Relaxed crystal structures

Sc2VGaC2 (P-6m2), relaxed in r2SCAN:
{"group": "P-6m2", "cell": {"a": 3.273, "c": 8.982}, "sites": [["V", "1a", 0, 0, 0], ["Ga", "1b", 0, 0, 0.5], ["C", "2h", "1/3", "2/3", 0.0909], ["Sc", "2i", "2/3", "1/3", 0.2507]]}

Sc2TiVC4 (Pmmn), no spin, relaxed in r2SCAN:
{"group": "Pmmn", "origin": 2, "cell": {"a": 3.322, "b": 9.163, "c": 5.756}, "sites": [["Sc", "4e", 0.25, 0.0003, 0.2465], ["Ti", "2a", 0.25, 0.25, 0.5797], ["V", "2b", 0.75, 0.25, 0.087], ["C", "4e", 0.25, 0.1624, 0.9217], ["C", "4e", 0.75, 0.1587, 0.4113]]}

Sc2TiVC4 (Pmmn), relaxed in r2SCAN:
{"group": "Pmmn", "origin": 2, "cell": {"a": 3.322, "b": 9.163, "c": 5.756}, "sites": [["Sc", "4e", 0.25, 0.0003, 0.2465], ["Ti", "2a", 0.25, 0.25, 0.5797], ["V", "2b", 0.75, 0.25, 0.087], ["C", "4e", 0.25, 0.1624, 0.9217], ["C", "4e", 0.75, 0.1587, 0.4113]]}
